Crystal record: Ti3F6Br4Cl2 (C2/m)

This crystal was derived from TiF2Cl2 (P2/m; itself a randomly generated crystal) by replacing 66.7% of the Cl by Br in an ordered pattern.

The geometry is from PBE+D3(BJ) (our DFT code, 420 eV cutoff) under symmetry constraints. Single-point runs followed with the hybrid PBE0 (VASP).

Computing times, on virtual CPUs of a shared Intel Xeon (Granite Rapids) server
Method | k-points | One run
PBE+D3(BJ) (our DFT code) | 5×3×3 | 94 s on 1 CPU
r2SCAN+D3(BJ)-ATM (our DFT code) | 5×3×3 | 78 s on 1 CPU
PBE0 (VASP) | 3×2×2 | not given
One run is the wall time to compute the 15-atom cell from scratch, at fixed geometry with those k-points, plus any analysis of its bands, orbitals and charges, which differs between methods.

A machine-learned potential finds that this structure, once disturbed, distorts and gains at least 10 meV per atom. The PBE0 k-mesh misses a band edge, which was reached by a step of 0.14 eV along the PBE+D3(BJ) bands. The formation energy's elemental references include the Br2 molecule.

The crystal is monoclinic (C2/m). Its primitive cell in POSCAR format:
Ti3F6Br4Cl2
1.0
-3.9054 -3.9014 0.0147
3.9062 -7.8036 -0.0147
-1.9234 3.9018 7.928
F Br Cl Ti
6 4 2 3
Direct
0.6653 0.1659 0.5
0.0014 0.5008 0.5
0.3333 0.8333 0.5
0.1649 0.1681 0.5
0.5018 0.4986 0.5
0.8333 0.8333 0.5
0.0039 0.1509 0.8029
0.6628 0.8187 0.8029
0.6628 0.5157 0.1971
0.0039 0.848 0.1971
0.3333 0.4749 0.7832
0.3333 0.1917 0.2168
0.0001 0.9998 0.5
0.3333 0.3333 0.5
0.6665 0.6668 0.5

Property | Method and value
Band gap (eV) | PBE+D3(BJ) gives 0.72, PBE0 gives 2.59
Formation energy (eV/atom) | PBE+D3(BJ) gives −2.367
Volume per atom (Å³) | PBE+D3(BJ) gives 24.14
Harmonic-mean hole mass (m_e) | PBE+D3(BJ) gives 1.51

In PBE+D3(BJ) the gap is indirect; the valence edge is mainly Br p; the conduction edge is mainly Ti d.

At 0 K, PBE+D3(BJ) finds almost no stiffness against one strain.